Relaxed structures: Pm-3m LaMg(100) on P63/mmc Ti2AlN(0001)

6 cells of LaMg(100) on 12 of Ti2AlN(0001), with [012] along [11-20]; the film is strained by +2.2% and −4.5% in the plane and +1.7% along its normal. The learned potential PET-MAD placed the film on the substrate, for up to three pairs of terminations. DFT then relaxed up to 6 Å on each side of the interface, with the rest of the substrate held and the rest of the film rigid, and the same atoms of each slab alone.

The interface (24 Al, 18 La, 18 Mg, 24 N and 48 Ti atoms), relaxed in r2SCAN+rVV10:
132
Lattice="-8.9254 0 0 2.9751 -10.3062 0 0 0 36" pbc="T T F"
Al -5.949 -8.591 6.528
Al -2.974 -8.591 6.528
Al 0.001 -8.591 6.528
Al -4.462 -6.015 6.528
Al -1.486 -6.015 6.528
Al 1.489 -6.015 6.528
Al -5.949 -3.438 6.528
Al -2.974 -3.438 6.528
Al 0.001 -3.438 6.528
Al -7.437 -0.862 6.528
Al -4.462 -0.862 6.528
Al -1.486 -0.862 6.528
Ti -4.463 -9.448 8.755
Ti -1.488 -9.448 8.755
Ti 1.487 -9.448 8.755
Ti -5.95 -6.872 8.755
Ti -2.975 -6.872 8.755
Ti 0 -6.872 8.755
Ti -7.438 -4.295 8.755
Ti -4.463 -4.295 8.755
Ti -1.488 -4.295 8.755
Ti -5.95 -1.719 8.755
Ti -2.975 -1.719 8.755
Ti 0 -1.719 8.755
N -4.464 -7.729 9.927
N -1.489 -7.729 9.927
N 1.486 -7.729 9.927
N -5.951 -5.152 9.927
N -2.976 -5.152 9.927
N -0.001 -5.152 9.927
N -7.439 -2.576 9.927
N -4.464 -2.576 9.927
N -1.489 -2.576 9.927
N -5.951 0.001 9.927
N -2.976 0.001 9.927
N -0.001 0.001 9.927
Ti -5.951 -8.588 11.088
Ti -2.976 -8.588 11.088
Ti -0.001 -8.588 11.088
Ti -4.464 -6.012 11.088
Ti -1.488 -6.012 11.088
Ti 1.487 -6.012 11.088
Ti -5.951 -3.435 11.088
Ti -2.976 -3.435 11.088
Ti -0.001 -3.435 11.088
Ti -7.439 -0.859 11.088
Ti -4.464 -0.859 11.088
Ti -1.489 -0.859 11.088
Al -4.463 -9.447 13.294
Al -1.488 -9.447 13.294
Al 1.488 -9.447 13.294
Al -5.95 -6.871 13.294
Al -2.975 -6.871 13.294
Al 0 -6.871 13.294
Al -7.438 -4.294 13.294
Al -4.463 -4.294 13.294
Al -1.488 -4.294 13.294
Al -5.95 -1.718 13.294
Al -2.975 -1.718 13.294
Al 0 -1.718 13.294
Ti -5.951 -8.581 15.526
Ti -2.968 -8.584 15.526
Ti 0.002 -8.583 15.537
Ti -4.457 -6.006 15.533
Ti -1.48 -6.001 15.548
Ti 1.486 -6.003 15.537
Ti -5.949 -3.429 15.525
Ti -2.963 -3.44 15.546
Ti -0.006 -3.445 15.544
Ti -7.432 -0.854 15.52
Ti -4.458 -0.853 15.528
Ti -1.493 -0.858 15.53
N -2.97 -10.294 16.677
N 0.002 -10.304 16.706
N 2.969 -10.295 16.683
N -4.466 -7.73 16.694
N -1.478 -7.721 16.698
N 1.495 -7.722 16.702
N -2.972 -5.153 16.727
N -5.944 -5.144 16.693
N 0.001 -5.142 16.737
N -7.434 -2.576 16.676
N -4.466 -2.563 16.677
N -1.487 -2.575 16.718
Ti -4.482 -9.447 17.826
Ti -1.474 -9.439 17.844
Ti 1.482 -9.436 17.849
Ti -5.951 -6.853 17.849
Ti -2.98 -6.886 17.824
Ti -4.472 -4.261 17.835
Ti -5.952 -1.699 17.834
Ti -2.993 -1.718 17.849
Ti 0.009 -1.704 17.798
Ti 0.032 -6.855 17.855
Ti -7.409 -4.292 17.852
Ti -1.5 -4.286 17.924
Mg -1.413 -1.147 20.132
Mg -3.043 -10.034 20.212
Mg -5.943 -8.575 20.181
Mg -1.53 -7.046 20.201
Mg -4.278 -5.795 20.189
Mg -7.641 -2.532 20.22
La -4.517 -2.532 21.028
La 1.595 -5.747 21.109
La -1.535 -4.097 21.328
La -0.03 -9.304 21.594
La -3.783 -7.876 22.49
La -8.259 -0.385 22.496
Mg -0.753 -6.662 23.62
Mg -4.365 -4.877 23.562
Mg -7.634 -3.364 23.566
Mg 2.212 -8.127 23.717
Mg -2.333 -1.588 23.667
Mg -5.289 -0.137 23.661
La -0.057 -9.274 25.802
La -3.528 -7.556 25.802
La -6.999 -5.839 25.802
La -1.545 -4.121 25.802
La -5.016 -2.403 25.802
La -8.487 -0.686 25.802
Mg -2.78 -10.135 27.808
Mg -6.251 -8.418 27.808
Mg -0.797 -6.7 27.808
Mg -4.268 -4.982 27.808
Mg -7.739 -3.264 27.808
Mg -2.285 -1.547 27.808
La -0.055 -9.28 29.698
La -3.526 -7.563 29.698
La -6.997 -5.845 29.698
La -1.542 -4.127 29.698
La -5.013 -2.409 29.698
La -8.484 -0.692 29.698

The strained slab of Pm-3m LaMg(100) alone (18 La and 18 Mg atoms), relaxed in r2SCAN+rVV10:
36
Lattice="-8.9254 0 0 2.9751 -10.3062 0 0 0 23.04" pbc="T T F"
Mg -2.864 -9.937 6.47
Mg -6.315 -8.222 6.482
Mg -0.836 -6.446 6.476
Mg -4.299 -4.743 6.478
Mg -7.813 -3.044 6.48
Mg -2.327 -1.342 6.484
La -0.125 -9.055 8.587
La -3.574 -7.339 8.591
La -7.04 -5.619 8.592
La -1.593 -3.903 8.611
La -5.073 -2.184 8.602
La -8.538 -0.47 8.606
Mg -2.835 -9.914 10.622
Mg -6.314 -8.197 10.615
Mg -0.846 -6.481 10.619
Mg -4.325 -4.761 10.621
Mg -7.792 -3.047 10.626
Mg -2.344 -1.321 10.621
La -0.109 -9.054 12.611
La -3.58 -7.336 12.611
La -7.051 -5.619 12.611
La -1.597 -3.901 12.611
La -5.067 -2.183 12.611
La -8.539 -0.466 12.611
Mg -2.832 -9.915 14.617
Mg -6.303 -8.198 14.617
Mg -0.849 -6.48 14.617
Mg -4.32 -4.762 14.617
Mg -7.791 -3.045 14.617
Mg -2.336 -1.327 14.617
La -0.106 -9.06 16.507
La -3.577 -7.343 16.507
La -7.048 -5.625 16.507
La -1.594 -3.907 16.507
La -5.065 -2.19 16.507
La -8.536 -0.472 16.507

The interface (24 Al, 18 La, 18 Mg, 24 N and 48 Ti atoms), relaxed in r2SCAN+rVV10:
132
Lattice="-8.9254 0 0 2.9751 -10.3062 0 0 0 38.4" pbc="T T F"
Al -5.949 -8.591 7.102
Al -2.974 -8.591 7.102
Al 0.001 -8.591 7.102
Al -4.462 -6.015 7.102
Al -1.486 -6.015 7.102
Al 1.489 -6.015 7.102
Al -5.949 -3.438 7.102
Al -2.974 -3.438 7.102
Al 0.001 -3.438 7.102
Al -7.437 -0.862 7.102
Al -4.462 -0.862 7.102
Al -1.486 -0.862 7.102
Ti -4.463 -9.448 9.33
Ti -1.488 -9.448 9.33
Ti 1.487 -9.448 9.33
Ti -5.95 -6.872 9.33
Ti -2.975 -6.872 9.33
Ti 0 -6.872 9.33
Ti -7.438 -4.295 9.33
Ti -4.463 -4.295 9.33
Ti -1.488 -4.295 9.33
Ti -5.95 -1.719 9.33
Ti -2.975 -1.719 9.33
Ti 0 -1.719 9.33
N -4.464 -7.729 10.501
N -1.489 -7.729 10.501
N 1.486 -7.729 10.501
N -5.951 -5.152 10.501
N -2.976 -5.152 10.501
N -0.001 -5.152 10.501
N -7.439 -2.576 10.501
N -4.464 -2.576 10.501
N -1.489 -2.576 10.501
N -5.951 0.001 10.501
N -2.976 0.001 10.501
N -0.001 0.001 10.501
Ti -5.951 -8.588 11.663
Ti -2.976 -8.588 11.663
Ti -0.001 -8.588 11.663
Ti -4.464 -6.012 11.663
Ti -1.488 -6.012 11.663
Ti 1.487 -6.012 11.663
Ti -5.951 -3.435 11.663
Ti -2.976 -3.435 11.663
Ti -0.001 -3.435 11.663
Ti -7.439 -0.859 11.663
Ti -4.464 -0.859 11.663
Ti -1.489 -0.859 11.663
Al -4.463 -9.447 13.869
Al -1.488 -9.447 13.869
Al 1.488 -9.447 13.869
Al -5.95 -6.871 13.869
Al -2.975 -6.871 13.869
Al 0 -6.871 13.869
Al -7.438 -4.294 13.869
Al -4.463 -4.294 13.869
Al -1.488 -4.294 13.869
Al -5.95 -1.718 13.869
Al -2.975 -1.718 13.869
Al 0 -1.718 13.869
Ti -5.952 -8.589 16.115
Ti -2.98 -8.589 16.098
Ti 0.009 -8.589 16.108
Ti -4.467 -6.006 16.116
Ti -1.489 -6.013 16.095
Ti 1.492 -6.021 16.108
Ti -5.94 -3.445 16.108
Ti -2.983 -3.434 16.119
Ti -0.001 -3.433 16.098
Ti -7.447 -0.853 16.097
Ti -4.452 -0.861 16.106
Ti -1.492 -0.861 16.12
N -1.482 -7.726 17.239
N 0.003 -5.162 17.237
N -2.982 -10.297 17.254
N -4.464 -7.73 17.256
N 1.486 -7.73 17.296
N -5.948 -5.157 17.29
N -2.988 -5.148 17.271
N -7.447 -2.578 17.252
N -4.453 -2.584 17.275
N -1.493 -2.576 17.269
N -8.922 -0.001 17.254
N -2.973 0 17.288
Ti -5.957 -1.714 18.346
Ti -4.46 -9.444 18.442
Ti -1.496 -9.438 18.385
Ti 1.496 -9.449 18.442
Ti -5.945 -6.879 18.447
Ti -2.972 -6.869 18.389
Ti -0.007 -6.865 18.436
Ti -7.441 -4.295 18.389
Ti -1.488 -4.299 18.38
Ti 0.001 -1.716 18.424
Ti -4.461 -4.293 18.509
Ti -2.972 -1.72 18.479
La -0.754 -8.736 21.248
La -4.205 -6.962 21.234
La 1.221 -5.276 21.248
La -5.646 -1.913 21.173
La -2.215 -3.546 21.27
La -0.208 -0.17 21.271
Mg -3.434 -9.619 23.312
Mg 1.952 -7.847 23.311
Mg -4.975 -4.391 23.317
Mg -3.018 -0.996 23.317
Mg -1.442 -6.173 23.352
Mg 0.578 -2.716 23.354
La -4.21 -7.016 25.182
La -2.204 -3.57 25.212
La -0.269 -0.136 25.193
La -0.718 -8.728 25.257
La 1.26 -5.296 25.268
La -5.678 -1.848 25.266
Mg -3.458 -9.585 27.219
Mg 1.997 -7.867 27.219
Mg -1.474 -6.149 27.219
Mg -4.945 -4.431 27.219
Mg 0.509 -2.714 27.219
Mg -2.962 -0.996 27.219
La -0.732 -8.728 29.246
La -4.203 -7.011 29.246
La 1.251 -5.293 29.246
La -2.22 -3.575 29.246
La -5.691 -1.858 29.246
La -0.236 -0.14 29.246
Mg -3.456 -9.59 31.28
Mg 1.998 -7.872 31.28
Mg -1.473 -6.155 31.28
Mg -4.944 -4.437 31.28
Mg 0.511 -2.719 31.28
Mg -2.96 -1.001 31.28

The strained slab of Pm-3m LaMg(100) alone (18 La and 18 Mg atoms), relaxed in r2SCAN+rVV10:
36
Lattice="-8.9254 0 0 2.9751 -10.3062 0 0 0 23.04" pbc="T T F"
La -0.775 -8.7 6.597
La -4.25 -6.984 6.597
La 1.208 -5.264 6.602
La -2.261 -3.546 6.595
La -5.736 -1.83 6.599
La -0.28 -0.11 6.599
Mg -3.503 -9.559 8.479
Mg 1.951 -7.842 8.479
Mg -1.524 -6.125 8.478
Mg -4.986 -4.406 8.478
Mg 0.462 -2.686 8.479
Mg -3.007 -0.973 8.479
La -0.775 -8.701 10.429
La -4.249 -6.984 10.431
La 1.208 -5.264 10.427
La -2.261 -3.548 10.431
La -5.736 -1.831 10.429
La -0.279 -0.112 10.43
Mg -3.503 -9.558 12.431
Mg 1.952 -7.841 12.431
Mg -1.519 -6.123 12.431
Mg -4.99 -4.405 12.431
Mg 0.464 -2.688 12.431
Mg -3.007 -0.97 12.431
La -0.777 -8.702 14.458
La -4.248 -6.985 14.458
La 1.206 -5.267 14.458
La -2.265 -3.549 14.458
La -5.736 -1.831 14.458
La -0.281 -0.114 14.458
Mg -3.502 -9.564 16.491
Mg 1.953 -7.846 16.491
Mg -1.518 -6.128 16.491
Mg -4.989 -4.411 16.491
Mg 0.465 -2.693 16.491
Mg -3.006 -0.975 16.491

The interface (24 Al, 18 La, 18 Mg, 24 N and 48 Ti atoms), relaxed in r2SCAN+rVV10:
132
Lattice="-8.9254 0 0 2.9751 -10.3062 0 0 0 38.4" pbc="T T F"
Ti -5.949 -8.592 7.123
Ti -2.974 -8.592 7.123
Ti 0.001 -8.592 7.123
Ti -4.462 -6.016 7.123
Ti -1.487 -6.016 7.123
Ti 1.488 -6.016 7.123
Ti -5.949 -3.439 7.123
Ti -2.974 -3.439 7.123
Ti 0.001 -3.439 7.123
Ti -7.437 -0.863 7.123
Ti -4.462 -0.863 7.123
Ti -1.487 -0.863 7.123
N -4.463 -7.729 8.28
N -1.488 -7.729 8.28
N 1.488 -7.729 8.28
N -5.95 -5.152 8.28
N -2.975 -5.152 8.28
N 0 -5.152 8.28
N -7.438 -2.576 8.28
N -4.463 -2.576 8.28
N -1.488 -2.576 8.28
N -5.95 0.001 8.28
N -2.975 0.001 8.28
N 0 0.001 8.28
Ti -4.461 -9.449 9.433
Ti -1.486 -9.449 9.433
Ti 1.489 -9.449 9.433
Ti -5.949 -6.872 9.433
Ti -2.974 -6.872 9.433
Ti 0.001 -6.872 9.433
Ti -7.437 -4.296 9.433
Ti -4.461 -4.296 9.433
Ti -1.486 -4.296 9.433
Ti -5.949 -1.719 9.433
Ti -2.974 -1.719 9.433
Ti 0.001 -1.719 9.433
Al -5.95 -8.588 11.654
Al -2.975 -8.588 11.654
Al 0 -8.588 11.654
Al -4.463 -6.012 11.654
Al -1.488 -6.012 11.654
Al 1.488 -6.012 11.654
Al -5.95 -3.435 11.654
Al -2.975 -3.435 11.654
Al 0 -3.435 11.654
Al -7.438 -0.859 11.654
Al -4.463 -0.859 11.654
Al -1.488 -0.859 11.654
Ti -1.473 -9.456 13.863
Ti -4.464 -9.449 13.856
Ti 1.481 -9.439 13.876
Ti -5.952 -6.864 13.884
Ti -2.978 -6.865 13.857
Ti 0.018 -6.879 13.865
Ti -7.428 -4.3 13.877
Ti -4.473 -4.294 13.885
Ti -1.489 -4.294 13.859
Ti -5.945 -1.724 13.875
Ti -2.991 -1.714 13.876
Ti 0.001 -1.718 13.862
N -5.948 -10.304 15.031
N -4.453 -7.724 15.035
N -1.46 -7.741 15.016
N -2.98 -5.157 15.04
N 0.021 -5.154 15.032
N -7.435 -2.583 15.048
N -1.501 -2.577 15.029
N -5.941 -0.02 15.028
N -0.008 -10.303 15.063
N 1.488 -7.73 15.067
N -5.952 -5.152 15.076
N -4.475 -2.573 15.069
Ti -2.942 -8.61 16.128
Ti -1.456 -6.021 16.142
Ti -5.936 -8.584 16.194
Ti -4.464 -6.01 16.245
Ti -2.986 -3.437 16.197
Ti -0.02 -3.432 16.183
Ti -7.439 -0.866 16.194
Ti -1.487 -0.86 16.175
Ti 0.007 -8.594 16.266
Ti 1.49 -6.016 16.255
Ti -5.96 -3.432 16.255
Ti -4.471 -0.86 16.262
Al -2.873 -6.962 18.204
Al -4.337 -9.359 18.29
Al -1.603 -4.453 18.348
Al -7.646 -4.206 18.407
Al -0.013 -1.683 18.392
Al 1.601 -9.535 18.457
Al -6.088 -1.701 18.548
Al -2.89 -1.698 18.465
Al -0.066 -6.789 18.577
Al -1.515 -9.433 18.679
Al -5.916 -7.006 18.664
Al -4.396 -4.234 18.653
La -5.052 -10.218 21.101
La -2.966 -6.643 21.1
La -1.175 -3.054 21.072
La -6.586 -4.856 21.191
La 0.552 -8.466 21.281
La -4.438 -1.489 21.288
Mg -5.667 -7.521 23.24
Mg -0.338 -5.762 23.209
Mg -2.334 -9.196 23.267
Mg -3.775 -4.122 23.302
Mg -7.254 -2.356 23.317
Mg -1.736 -0.658 23.36
La 0.441 -8.336 25.205
La -6.511 -4.967 25.203
La -1.035 -3.256 25.247
La -4.514 -1.496 25.227
La -5.013 -10.064 25.253
La -2.999 -6.66 25.277
Mg -2.279 -9.232 27.217
Mg -5.75 -7.514 27.217
Mg -0.295 -5.797 27.217
Mg -3.766 -4.079 27.217
Mg -7.237 -2.361 27.217
Mg -1.783 -0.644 27.217
La -5.008 -10.094 29.244
La 0.447 -8.376 29.244
La -3.024 -6.658 29.244
La -6.495 -4.941 29.244
La -1.041 -3.223 29.244
La -4.512 -1.505 29.244
Mg -2.277 -9.237 31.277
Mg -5.748 -7.52 31.277
Mg -0.294 -5.802 31.277
Mg -3.765 -4.084 31.277
Mg -7.236 -2.367 31.277
Mg -1.781 -0.649 31.277
